Relaxed point defects in Nb2N4Be3 (P63/mmc)

Each is one defect in a periodic cell, named by the atoms that it adds and removes. Nearby atoms may have rearranged, and its site needn't be the most stable one. Unless it was free, the lattice is the bulk crystal's, which may come from another functional.

One Be vacancy (Be35N48Nb24, charge -2), loosely relaxed in r2SCAN:
107
Lattice="8.8408 5.1042 0 0 10.2084 0 0 0 10.2628" pbc="T T T"
Be 1.54 1.152 0.381
Be 7.422 6.123 0.428
Be 0.03 3.327 0.549
Be 4.608 5.926 0.485
Be 1.365 6.016 0.534
Be 5.894 8.369 0.537
Be 4.275 11.115 0.533
Be 7.474 11.148 0.539
Be 0.015 8.425 0.554
N 0.029 1.734 1.135
N 1.387 4.29 1.122
N 2.942 6.726 1.117
N 5.951 6.801 1.138
N 1.418 9.344 1.148
N 7.398 9.331 1.063
N 4.502 9.358 1.111
N 5.911 11.827 1.107
N 7.452 14.5 1.127
N 4.465 4.338 1.18
N 2.935 11.815 1.197
N 8.835 11.913 1.158
Nb 4.45 2.573 2.503
Nb 2.954 5.082 2.526
Nb 4.397 7.653 2.546
Nb 2.95 10.146 2.549
Nb 0.019 0.014 2.564
Nb 1.498 2.561 2.57
Nb 0 5.081 2.601
Nb 5.937 5.072 2.555
Nb 1.513 7.657 2.565
Nb 7.413 7.658 2.613
Nb 5.914 10.191 2.553
Nb 7.334 12.786 2.565
N 0.023 1.64 4.035
N 1.539 4.275 4.009
N 4.384 4.275 3.981
N 2.958 6.722 3.992
N 0.003 6.803 3.99
N 5.909 6.799 3.984
N 1.427 9.376 4.009
N 4.497 9.368 3.995
N 7.327 9.378 4.03
N 5.902 11.838 3.99
N 2.97 11.898 3.963
N 7.442 14.493 4.016
Be 4.511 5.994 4.55
Be 4.355 11.107 4.542
Be 2.972 3.292 4.566
Be 1.403 5.993 4.577
Be 7.289 5.994 4.603
Be 0.007 8.403 4.575
Be 5.902 8.396 4.583
Be 1.58 11.107 4.583
Be 7.463 11.099 4.586
Be 0.02 1.79 5.72
Be 1.402 4.172 5.7
Be 4.532 4.197 5.668
Be 2.963 6.899 5.679
Be 1.563 9.296 5.692
Be 4.34 9.303 5.672
Be 7.473 9.279 5.715
Be 5.901 12.005 5.677
Be 7.296 14.403 5.708
N 2.95 3.447 6.235
N 1.54 5.922 6.244
N 4.38 5.919 6.224
N 4.49 11.018 6.219
N 7.328 11.021 6.249
N 0.015 3.388 6.32
N 7.425 5.909 6.277
N 2.962 8.494 6.259
N 0.008 8.561 6.254
N 5.924 8.553 6.253
N 1.431 11.017 6.26
N 5.903 13.594 6.268
Nb 1.506 2.5 7.75
Nb 0.031 5.15 7.713
Nb 2.974 5.101 7.671
Nb 5.869 5.115 7.709
Nb 1.457 7.635 7.698
Nb 4.476 7.631 7.679
Nb 0.011 10.195 7.729
Nb 2.964 10.228 7.674
Nb 5.905 10.203 7.674
Nb 4.382 12.729 7.671
Nb 7.409 12.728 7.701
Nb 7.37 7.596 7.758
N 2.984 3.44 9.048
N 7.339 5.839 9.08
N 1.57 5.927 9.139
N 4.371 5.97 9.102
N 0.008 8.55 9.147
N 2.972 8.497 9.104
N 5.902 8.562 9.138
N 1.523 10.949 9.072
N 4.479 11.01 9.13
N 7.315 11.041 9.14
N 5.858 13.571 9.127
N 0.034 3.496 9.151
Be 7.383 9.374 9.595
Be 1.657 4.185 9.716
Be 7.228 4.214 9.722
Be 2.989 6.896 9.704
Be 1.61 9.343 9.738
Be 4.342 9.296 9.696
Be 5.885 11.977 9.688
Be 4.372 3.865 9.891

One Nb vacancy (Be36N48Nb23, charge +1), loosely relaxed in r2SCAN:
107
Lattice="8.8408 5.1042 0 0 10.2084 0 0 0 10.2628" pbc="T T T"
Be 1.571 0.928 0.547
Be 2.962 3.299 0.53
Be 4.51 6.006 0.543
Be 7.266 6.034 0.547
Be 0 8.41 0.527
Be 5.883 8.4 0.529
Be 4.333 11.111 0.544
Be 1.267 5.921 0.623
Be 7.57 11.028 0.627
N 1.61 4.244 1.114
N 4.397 4.282 1.133
N 7.418 4.316 1.132
N 8.837 6.806 1.136
N 7.238 9.345 1.118
N 1.418 9.422 1.129
N 4.441 9.392 1.134
N 2.955 1.717 1.167
N 2.897 6.736 1.165
N 5.881 6.817 1.167
N 0.001 6.875 1.184
N 5.939 11.839 1.158
Nb 1.471 2.645 2.56
Nb 2.96 5.056 2.564
Nb 5.897 5.072 2.561
Nb 8.839 5.15 2.562
Nb 1.469 7.738 2.562
Nb 4.346 7.676 2.562
Nb 7.368 7.749 2.56
Nb 2.94 10.184 2.561
Nb 5.878 10.158 2.564
Nb 4.492 12.772 2.562
Nb 7.368 12.832 2.563
N 0 6.875 3.942
N 2.956 1.716 3.957
N 1.61 4.243 4.01
N 4.4 4.279 3.992
N 7.419 4.312 3.992
N 2.898 6.734 3.959
N 5.883 6.815 3.958
N 8.838 6.805 3.988
N 7.238 9.345 4.007
N 1.42 9.422 3.997
N 4.442 9.392 3.99
N 5.942 11.839 3.966
Be 1.266 5.924 4.503
Be 7.571 11.028 4.498
Be 1.571 0.928 4.576
Be 2.962 3.297 4.595
Be 4.512 6.006 4.582
Be 7.266 6.034 4.578
Be 0 8.411 4.597
Be 5.884 8.398 4.595
Be 4.331 11.111 4.58
Be 0.001 1.828 5.683
Be 1.398 4.188 5.678
Be 4.526 4.193 5.694
Be 7.277 4.215 5.694
Be 2.874 6.885 5.657
Be 1.565 9.32 5.693
Be 4.317 9.3 5.695
Be 7.448 9.293 5.674
Be 5.968 11.989 5.657
N 1.423 0.831 6.245
N 1.504 5.913 6.233
N 4.356 5.917 6.243
N 7.417 5.932 6.246
N 4.481 11.022 6.244
N 7.336 11.014 6.231
N 0.001 3.402 6.285
N 2.972 3.448 6.265
N 2.934 8.495 6.275
N 0 8.578 6.256
N 5.869 8.551 6.264
N 5.91 13.598 6.276
Nb 0.003 0.008 7.694
Nb 1.52 2.532 7.694
Nb 2.939 5.093 7.694
Nb 5.894 5.141 7.694
Nb 1.429 7.632 7.693
Nb 4.435 7.623 7.694
Nb 7.324 7.639 7.693
Nb 2.947 10.247 7.694
Nb 5.902 10.2 7.694
Nb 8.839 10.24 7.694
Nb 4.407 12.725 7.694
Nb 7.413 12.731 7.694
N 1.424 0.83 9.143
N 0.002 3.403 9.101
N 2.972 3.448 9.122
N 4.358 5.917 9.145
N 7.417 5.934 9.141
N 2.932 8.495 9.112
N 0 8.578 9.132
N 5.869 8.552 9.124
N 4.48 11.022 9.143
N 5.911 13.599 9.112
N 1.504 5.913 9.154
N 7.336 11.014 9.157
Be -0.001 1.829 9.703
Be 1.398 4.189 9.709
Be 4.527 4.195 9.693
Be 7.277 4.216 9.694
Be 2.871 6.886 9.731
Be 1.563 9.32 9.694
Be 4.315 9.301 9.693
Be 7.446 9.293 9.713
Be 5.967 11.991 9.73

One Nb vacancy (Be36N48Nb23, charge -1, atomic moments summing to 1.7 μB), loosely relaxed in r2SCAN:
107
Lattice="8.8408 5.1042 0 0 10.2084 0 0 0 10.2628" pbc="T T T"
Be 2.944 3.312 0.544
Be 0 8.408 0.539
Be 5.896 8.411 0.543
Be 1.565 0.928 0.559
Be 1.264 5.911 0.65
Be 4.503 6.012 0.552
Be 7.274 6.032 0.558
Be 7.578 11.011 0.648
Be 4.335 11.116 0.551
N 1.595 4.252 1.101
N 4.389 4.287 1.127
N 7.424 4.314 1.121
N 2.927 6.736 1.144
N 8.837 6.78 1.115
N 1.417 9.419 1.124
N 4.446 9.393 1.124
N 7.24 9.356 1.103
N 5.918 11.837 1.149
N 2.95 1.719 1.156
N 5.886 6.818 1.158
N 8.837 11.979 1.175
Nb 0.001 0.04 2.563
Nb 1.42 2.654 2.563
Nb 2.946 5.082 2.563
Nb 5.899 5.079 2.562
Nb 1.485 7.706 2.562
Nb 4.359 7.676 2.563
Nb 7.417 7.752 2.562
Nb 2.944 10.193 2.562
Nb 5.882 10.179 2.563
Nb 4.481 12.78 2.562
Nb 7.367 12.821 2.563
N 8.838 11.978 3.95
N 2.951 1.719 3.968
N 1.594 4.253 4.023
N 4.39 4.286 3.997
N 7.426 4.313 4.003
N 2.929 6.736 3.981
N 5.887 6.818 3.966
N 8.839 6.779 4.01
N 1.419 9.418 4.001
N 4.448 9.392 4
N 7.241 9.356 4.023
N 5.918 11.837 3.974
Be 1.263 5.911 4.477
Be 7.58 11.011 4.476
Be 1.565 0.928 4.565
Be 2.944 3.312 4.579
Be 4.504 6.013 4.573
Be 7.274 6.033 4.567
Be 0.001 8.407 4.586
Be 5.897 8.411 4.582
Be 4.334 11.116 4.573
Be 5.97 11.99 5.648
Be 0 1.821 5.684
Be 1.395 4.193 5.671
Be 4.526 4.193 5.681
Be 7.277 4.213 5.683
Be 2.874 6.886 5.652
Be 1.567 9.317 5.681
Be 4.317 9.297 5.685
Be 7.449 9.296 5.668
N 1.424 0.827 6.246
N 1.508 5.913 6.236
N 4.36 5.915 6.246
N 7.416 5.932 6.248
N 4.481 11.02 6.246
N 7.332 11.014 6.235
N 0.001 3.4 6.286
N 2.972 3.448 6.265
N 2.933 8.495 6.275
N 0.002 8.583 6.256
N 5.867 8.55 6.266
N 5.91 13.599 6.272
Nb 0.002 0.008 7.694
Nb 1.523 2.529 7.694
Nb 2.945 5.093 7.693
Nb 5.892 5.143 7.694
Nb 1.425 7.631 7.694
Nb 4.44 7.619 7.694
Nb 7.319 7.636 7.694
Nb 2.946 10.248 7.693
Nb 5.901 10.195 7.693
Nb 8.839 10.243 7.694
Nb 4.401 12.727 7.694
Nb 7.416 12.731 7.693
N 1.423 0.827 9.141
N 0.001 3.401 9.102
N 2.974 3.447 9.122
N 4.36 5.914 9.141
N 7.416 5.931 9.14
N 2.933 8.495 9.113
N 0.001 8.582 9.131
N 5.867 8.551 9.122
N 4.482 11.02 9.141
N 5.91 13.598 9.115
N 1.508 5.912 9.151
N 7.332 11.014 9.152
Be 1.393 4.194 9.717
Be 4.525 4.193 9.705
Be 7.276 4.213 9.704
Be 2.873 6.886 9.736
Be 8.84 6.926 9.703
Be 1.565 9.317 9.705
Be 4.316 9.298 9.702
Be 7.447 9.297 9.719
Be 5.969 11.99 9.738

One Nb vacancy (Be36N48Nb23, charge -3, atomic moments summing to 1.7 μB), loosely relaxed in r2SCAN:
107
Lattice="8.8408 5.1042 0 0 10.2084 0 0 0 10.2628" pbc="T T T"
Be 2.938 3.321 0.547
Be 5.908 8.434 0.549
Be 8.832 13.497 0.549
Be 1.558 0.92 0.566
Be 4.506 6.017 0.559
Be 7.279 6.025 0.562
Be 4.34 11.125 0.555
Be 1.251 5.886 0.666
Be 7.603 10.973 0.733
N 2.937 1.718 1.144
N 1.598 4.251 1.079
N 4.387 4.295 1.114
N 7.423 4.317 1.098
N 2.955 6.744 1.14
N 5.893 6.823 1.148
N 8.839 6.775 1.107
N 0.015 6.869 1.149
N 7.257 9.342 1.079
N 1.416 9.418 1.113
N 4.45 9.395 1.106
N 5.852 11.861 1.131
Nb 1.416 2.648 2.562
Nb 4.454 2.581 2.562
Nb 2.951 5.095 2.563
Nb 5.917 5.067 2.562
Nb 8.834 5.128 2.563
Nb 1.485 7.692 2.562
Nb 4.375 7.691 2.563
Nb 7.414 7.753 2.563
Nb 2.944 10.182 2.562
Nb 5.89 10.226 2.563
Nb 7.325 12.765 2.562
N -0.001 1.671 4.017
N 2.938 1.718 3.98
N 1.599 4.251 4.045
N 4.388 4.294 4.01
N 7.425 4.317 4.027
N 2.957 6.743 3.984
N 5.894 6.823 3.977
N 0.016 6.868 3.975
N 7.259 9.342 4.046
N 1.417 9.417 4.011
N 4.452 9.393 4.018
N 5.853 11.861 3.993
Be 7.604 10.973 4.392
Be 1.25 5.885 4.458
Be 1.558 0.92 4.558
Be 2.939 3.321 4.576
Be 4.506 6.017 4.566
Be 7.278 6.025 4.563
Be 5.908 8.434 4.576
Be 4.339 11.126 4.57
Be 8.832 13.496 4.576
Be 2.867 6.887 5.64
Be 5.983 11.995 5.635
Be -0.001 1.824 5.682
Be 1.394 4.197 5.676
Be 4.529 4.192 5.677
Be 7.28 4.213 5.681
Be 1.56 9.312 5.674
Be 4.314 9.297 5.679
Be 7.461 9.312 5.668
N 1.42 0.827 6.249
N 1.514 5.913 6.24
N 4.365 5.917 6.25
N 7.329 11.019 6.232
N 0.004 3.401 6.293
N 2.977 3.447 6.272
N 7.416 5.94 6.254
N 2.927 8.493 6.277
N 0 8.581 6.259
N 5.862 8.552 6.275
N 4.469 11.019 6.257
N 5.912 13.601 6.28
Nb 1.525 2.527 7.693
Nb 2.947 5.095 7.693
Nb 5.894 5.147 7.694
Nb 8.84 5.114 7.693
Nb 1.427 7.628 7.693
Nb 4.438 7.622 7.693
Nb 7.317 7.638 7.694
Nb 2.943 10.248 7.694
Nb 5.892 10.201 7.693
Nb 8.84 10.25 7.694
Nb 4.402 12.725 7.694
Nb 7.417 12.73 7.693
N 1.421 0.827 9.138
N 0.005 3.401 9.095
N 2.979 3.446 9.115
N 1.515 5.912 9.147
N 4.366 5.915 9.138
N 7.417 5.938 9.133
N 2.928 8.493 9.111
N 0.002 8.58 9.128
N 5.864 8.55 9.113
N 4.471 11.018 9.13
N 5.913 13.6 9.108
N 7.33 11.018 9.157
Be -0.001 1.824 9.705
Be 1.394 4.198 9.712
Be 4.528 4.193 9.71
Be 7.28 4.214 9.706
Be 2.868 6.887 9.747
Be 1.559 9.312 9.712
Be 4.314 9.298 9.708
Be 7.46 9.313 9.719
Be 5.982 11.994 9.752

One Nb vacancy (Be36N48Nb23, charge -5), loosely relaxed in r2SCAN:
107
Lattice="8.8408 5.1042 0 0 10.2084 0 0 0 10.2628" pbc="T T T"
Be 1.554 0.919 0.572
Be 2.92 3.333 0.562
Be 4.503 6.022 0.56
Be 7.287 6.025 0.571
Be -0.001 8.39 0.556
Be 5.92 8.436 0.558
Be 4.337 11.127 0.559
Be 1.227 5.856 0.753
Be 7.616 10.958 0.752
N 0 1.644 1.092
N 2.939 1.714 1.128
N 1.58 4.251 1.062
N 4.386 4.295 1.1
N 7.423 4.31 1.092
N 2.996 6.762 1.127
N 5.898 6.818 1.129
N 1.417 9.413 1.093
N 4.454 9.399 1.099
N 7.258 9.353 1.062
N 5.843 11.866 1.128
N 8.839 11.976 1.131
Nb 1.383 2.644 2.563
Nb 4.44 2.592 2.562
Nb 2.946 5.122 2.562
Nb 5.912 5.076 2.562
Nb 8.837 5.114 2.562
Nb 1.517 7.665 2.562
Nb 4.397 7.696 2.563
Nb 7.457 7.745 2.562
Nb 2.932 10.181 2.562
Nb 5.894 10.226 2.563
Nb 7.324 12.769 2.564
N 0.001 1.644 4.032
N 2.94 1.712 3.997
N 4.388 4.295 4.024
N 7.425 4.31 4.033
N 2.998 6.761 3.997
N 5.9 6.818 3.995
N 1.418 9.412 4.031
N 4.456 9.397 4.025
N 5.843 11.865 3.997
N 8.84 11.975 3.994
N 1.583 4.25 4.062
N 7.26 9.353 4.062
Be 1.225 5.854 4.372
Be 7.617 10.957 4.372
Be 1.554 0.92 4.552
Be 2.921 3.333 4.563
Be 4.503 6.023 4.564
Be 7.287 6.024 4.555
Be -0.001 8.39 4.568
Be 5.92 8.437 4.566
Be 4.337 11.128 4.567
Be 2.852 6.889 5.628
Be 5.989 11.992 5.629
Be 0.001 1.821 5.681
Be 1.38 4.219 5.666
Be 4.526 4.189 5.673
Be 7.283 4.21 5.678
Be 1.56 9.314 5.676
Be 4.318 9.294 5.675
Be 7.465 9.323 5.666
N 1.514 5.918 6.242
N 7.326 11.022 6.244
N 1.422 0.831 6.257
N 0.001 3.401 6.293
N 2.98 3.446 6.276
N 4.369 5.914 6.259
N 7.415 5.938 6.258
N 2.928 8.495 6.278
N -0.001 8.581 6.263
N 5.859 8.55 6.278
N 4.47 11.018 6.261
N 5.914 13.599 6.279
Nb 0 0.012 7.693
Nb 1.521 2.533 7.694
Nb 2.949 5.097 7.692
Nb 5.892 5.139 7.694
Nb 1.433 7.632 7.693
Nb 4.432 7.622 7.693
Nb 7.32 7.642 7.694
Nb 2.941 10.244 7.694
Nb 5.893 10.201 7.694
Nb 8.837 10.248 7.694
Nb 4.407 12.73 7.694
Nb 7.41 12.733 7.694
N 1.422 0.831 9.131
N 0.001 3.401 9.095
N 2.98 3.445 9.111
N 1.514 5.918 9.144
N 4.368 5.912 9.129
N 7.417 5.936 9.129
N 2.929 8.494 9.109
N 5.861 8.549 9.109
N 0.002 8.581 9.124
N 4.472 11.018 9.126
N 7.327 11.021 9.145
N 5.914 13.599 9.109
Be 0.001 1.82 9.706
Be 1.379 4.221 9.722
Be 4.523 4.19 9.714
Be 7.281 4.212 9.71
Be 1.559 9.314 9.711
Be 4.317 9.295 9.712
Be 7.464 9.323 9.721
Be 2.854 6.886 9.757
Be 5.988 11.992 9.758

One Nb vacancy (Be36N48Nb23, charge -2, atomic moments summing to 0.8 μB), loosely relaxed in r2SCAN:
107
Lattice="8.8408 5.1042 0 0 10.2084 0 0 0 10.2628" pbc="T T T"
Be 2.941 3.317 0.545
Be 0 8.396 0.541
Be 5.902 8.421 0.545
Be 1.563 0.924 0.561
Be 4.505 6.018 0.554
Be 7.278 6.03 0.562
Be 4.335 11.12 0.553
Be 1.251 5.896 0.662
Be 7.591 10.997 0.664
N -0.001 1.673 1.111
N 1.597 4.254 1.086
N 4.391 4.29 1.118
N 7.422 4.311 1.113
N 2.947 6.746 1.14
N 1.42 9.416 1.114
N 4.448 9.395 1.117
N 7.246 9.354 1.089
N 5.891 11.847 1.14
N 2.945 1.718 1.151
N 5.892 6.822 1.154
N 8.839 11.977 1.151
Nb 4.468 2.581 2.562
Nb 1.422 2.659 2.562
Nb 2.949 5.094 2.563
Nb 5.905 5.079 2.562
Nb 8.84 5.13 2.563
Nb 1.485 7.694 2.562
Nb 4.367 7.688 2.563
Nb 7.42 7.754 2.563
Nb 2.937 10.184 2.562
Nb 5.889 10.192 2.563
Nb 7.341 12.79 2.563
N 0.001 1.673 4.014
N 2.946 1.717 3.973
N 1.598 4.254 4.038
N 4.392 4.289 4.006
N 7.424 4.31 4.012
N 2.948 6.745 3.984
N 5.894 6.821 3.971
N 1.421 9.415 4.011
N 4.449 9.394 4.008
N 7.247 9.354 4.035
N 5.891 11.847 3.983
N 8.839 11.976 3.974
Be 1.25 5.895 4.463
Be 7.591 10.997 4.461
Be 1.563 0.925 4.564
Be 2.941 3.318 4.579
Be 4.505 6.019 4.57
Be 7.278 6.03 4.564
Be -0.001 8.395 4.584
Be 5.901 8.421 4.58
Be 4.334 11.121 4.572
Be 2.87 6.887 5.646
Be 5.972 11.991 5.644
Be 0.001 1.822 5.683
Be 1.394 4.196 5.675
Be 4.528 4.192 5.68
Be 7.279 4.212 5.681
Be 1.564 9.316 5.68
Be 4.316 9.297 5.682
Be 7.451 9.299 5.672
N 1.51 5.915 6.236
N 4.363 5.916 6.249
N 7.415 5.934 6.25
N 7.331 11.017 6.234
N 1.423 0.828 6.251
N 0.001 3.401 6.29
N 2.975 3.447 6.27
N 2.931 8.495 6.278
N 5.865 8.55 6.271
N 0 8.58 6.26
N 4.474 11.021 6.251
N 5.911 13.599 6.277
Nb 1.523 2.53 7.693
Nb 0.001 5.143 7.694
Nb 2.944 5.092 7.692
Nb 5.895 5.143 7.694
Nb 8.838 5.113 7.694
Nb 1.426 7.627 7.694
Nb 4.439 7.62 7.694
Nb 7.32 7.634 7.693
Nb 2.947 10.248 7.694
Nb 5.892 10.2 7.692
Nb 4.403 12.726 7.694
Nb 7.413 12.733 7.693
N 1.423 0.828 9.137
N 0.002 3.401 9.097
N 2.977 3.446 9.117
N 4.364 5.915 9.138
N 7.416 5.934 9.138
N 2.931 8.495 9.109
N 5.866 8.55 9.117
N 0.001 8.579 9.128
N 4.476 11.02 9.136
N 5.912 13.599 9.11
N 1.51 5.914 9.15
N 7.331 11.016 9.153
Be 0 1.822 9.704
Be 1.393 4.197 9.712
Be 4.526 4.192 9.706
Be 7.278 4.213 9.707
Be 2.869 6.887 9.741
Be 1.562 9.316 9.707
Be 4.316 9.297 9.705
Be 7.45 9.3 9.715
Be 5.971 11.991 9.742

One Nb vacancy (Be36N48Nb23, charge -4, atomic moments summing to 0.9 μB), loosely relaxed in r2SCAN:
107
Lattice="8.8408 5.1042 0 0 10.2084 0 0 0 10.2628" pbc="T T T"
Be 5.907 8.435 0.55
Be 1.558 0.915 0.567
Be 2.934 3.331 0.553
Be 4.499 6.022 0.562
Be 7.283 6.021 0.567
Be 4.34 11.126 0.559
Be 8.84 13.491 0.554
Be 1.231 5.86 0.743
Be 7.608 10.964 0.742
N 2.935 1.719 1.142
N 1.585 4.24 1.076
N 4.388 4.295 1.102
N 7.425 4.317 1.096
N 2.994 6.761 1.129
N 5.902 6.823 1.144
N 8.839 6.77 1.107
N 7.254 9.343 1.077
N 1.419 9.419 1.098
N 4.453 9.4 1.099
N 5.846 11.864 1.128
N 8.838 11.973 1.132
Nb 0.001 0.016 2.563
Nb 4.452 2.587 2.562
Nb 1.416 2.652 2.563
Nb 2.946 5.121 2.562
Nb 5.912 5.072 2.563
Nb 1.515 7.661 2.562
Nb 4.387 7.695 2.563
Nb 7.422 7.749 2.562
Nb 2.936 10.176 2.562
Nb 5.892 10.228 2.562
Nb 7.322 12.765 2.562
N 0 1.665 4.018
N 2.936 1.718 3.983
N 1.586 4.239 4.048
N 4.389 4.294 4.022
N 7.426 4.317 4.028
N 2.995 6.76 3.995
N 5.904 6.822 3.98
N 7.256 9.342 4.048
N 1.42 9.418 4.026
N 4.455 9.397 4.025
N 5.846 11.864 3.997
N 8.839 11.972 3.993
Be 1.23 5.859 4.381
Be 7.609 10.963 4.383
Be 1.559 0.916 4.557
Be 2.935 3.331 4.572
Be 4.499 6.022 4.563
Be 7.282 6.02 4.559
Be -0.001 8.386 4.57
Be 5.907 8.435 4.574
Be 4.34 11.127 4.566
Be 2.855 6.89 5.631
Be 5.986 11.994 5.632
Be 0.001 1.825 5.679
Be 1.386 4.211 5.669
Be 4.532 4.193 5.676
Be 7.285 4.209 5.678
Be 1.558 9.313 5.677
Be 4.312 9.298 5.678
Be 7.459 9.314 5.667
N 1.514 5.913 6.236
N 7.325 11.016 6.237
N 1.419 0.832 6.253
N 0.001 3.402 6.292
N 2.978 3.448 6.274
N 4.371 5.915 6.256
N 7.418 5.939 6.254
N 2.926 8.495 6.28
N -0.001 8.581 6.262
N 5.86 8.551 6.276
N 4.467 11.019 6.259
N 5.916 13.6 6.28
Nb 1.523 2.532 7.694
Nb 2.948 5.095 7.693
Nb 5.896 5.144 7.694
Nb 8.839 5.116 7.694
Nb 1.429 7.627 7.694
Nb 4.436 7.621 7.694
Nb 7.318 7.639 7.694
Nb 2.941 10.25 7.694
Nb 5.89 10.2 7.693
Nb 8.839 10.249 7.694
Nb 4.404 12.727 7.694
Nb 7.414 12.73 7.694
N 1.42 0.833 9.135
N 0.002 3.403 9.096
N 2.979 3.446 9.113
N 4.371 5.914 9.131
N 7.419 5.939 9.133
N 2.927 8.495 9.107
N 5.863 8.55 9.111
N 0.001 8.581 9.125
N 4.469 11.019 9.128
N 5.916 13.599 9.107
N 1.515 5.913 9.15
N 7.326 11.016 9.152
Be 0.001 1.825 9.709
Be 1.385 4.213 9.719
Be 4.53 4.194 9.711
Be 7.284 4.21 9.709
Be 1.557 9.313 9.71
Be 4.312 9.299 9.709
Be 7.457 9.315 9.72
Be 2.856 6.889 9.756
Be 5.985 11.994 9.754

One N vacancy (Be36N47Nb24, charge +1), loosely relaxed in r2SCAN:
107
Lattice="8.8408 5.1042 0 0 10.2084 0 0 0 10.2628" pbc="T T T"
Be 7.113 5.94 0.518
Be 1.719 11.046 0.521
Be 2.952 3.303 0.557
Be 1.375 6.007 0.552
Be 4.484 6.005 0.563
Be 0.001 8.402 0.556
Be 5.889 8.407 0.559
Be 4.355 11.116 0.56
Be 7.468 11.112 0.553
N 1.522 4.267 1.128
N 4.368 4.288 1.128
N 7.421 4.305 1.112
N 2.936 6.747 1.125
N 1.421 9.409 1.112
N 4.469 9.394 1.131
N 7.316 9.372 1.132
N 5.905 11.853 1.125
N 0.001 6.809 1.153
N 5.867 6.817 1.164
N 2.969 11.92 1.161
Nb 0.002 0.038 2.535
Nb 1.459 2.579 2.579
Nb 0.001 5.052 2.564
Nb 2.94 5.107 2.571
Nb 5.892 5.068 2.575
Nb 1.51 7.68 2.561
Nb 4.378 7.679 2.568
Nb 7.375 7.682 2.571
Nb 2.952 10.172 2.572
Nb 5.894 10.214 2.572
Nb 4.465 12.781 2.565
Nb 7.337 12.79 2.563
N 2.945 1.705 3.978
N 1.524 4.283 4.012
N 4.37 4.285 4.007
N 7.425 4.3 3.995
N 2.943 6.75 4.01
N -0.001 6.816 3.971
N 5.895 6.809 3.979
N 8.839 6.757 4.005
N 1.417 9.402 3.993
N 4.47 9.391 4.008
N 7.317 9.386 4.01
N 5.898 11.858 4.008
Be 1.553 0.911 4.576
Be 2.948 3.298 4.585
Be 1.375 6.02 4.582
Be 4.51 6.012 4.581
Be 7.284 6.015 4.579
Be 5.887 8.404 4.585
Be 4.329 11.116 4.583
Be 7.464 11.123 4.581
Be 8.84 13.519 4.567
Be 0 1.814 5.685
Be 1.379 4.204 5.691
Be 4.516 4.201 5.688
Be 7.276 4.207 5.683
Be 2.948 6.912 5.69
Be 1.566 9.31 5.68
Be 4.324 9.307 5.69
Be 7.463 9.308 5.689
Be 5.896 12.019 5.689
N 8.84 13.673 6.245
N 1.421 0.822 6.253
N 0 3.402 6.291
N 5.898 3.406 6.284
N 2.948 3.462 6.257
N 1.52 5.923 6.258
N 4.368 5.925 6.257
N 7.417 5.927 6.256
N 2.943 8.509 6.283
N 5.891 8.566 6.257
N 4.47 11.031 6.258
N 7.318 11.027 6.257
Nb 1.511 2.531 7.698
Nb 2.947 5.099 7.699
Nb 5.889 5.143 7.697
Nb 1.435 7.634 7.692
Nb 4.456 7.635 7.698
Nb 7.328 7.639 7.7
Nb 0.001 10.203 7.691
Nb 2.945 10.246 7.697
Nb 5.895 10.204 7.699
Nb 8.839 10.243 7.706
Nb 4.387 12.74 7.699
Nb 7.407 12.736 7.692
N 0.001 3.364 9.144
N 2.95 3.459 9.143
N 1.524 5.918 9.14
N 4.369 5.924 9.144
N 2.944 8.506 9.108
N 0.002 8.56 9.14
N 5.892 8.563 9.146
N 4.475 11.029 9.141
N 7.32 11.022 9.142
N 5.901 13.611 9.109
N 1.406 0.826 9.164
N 7.433 5.931 9.164
Be 0 1.74 9.649
Be 1.382 4.185 9.71
Be 4.517 4.199 9.71
Be 2.941 6.91 9.703
Be 1.55 9.278 9.691
Be 4.326 9.306 9.708
Be 7.461 9.289 9.712
Be 5.903 12.014 9.703
Be 7.293 14.382 9.691
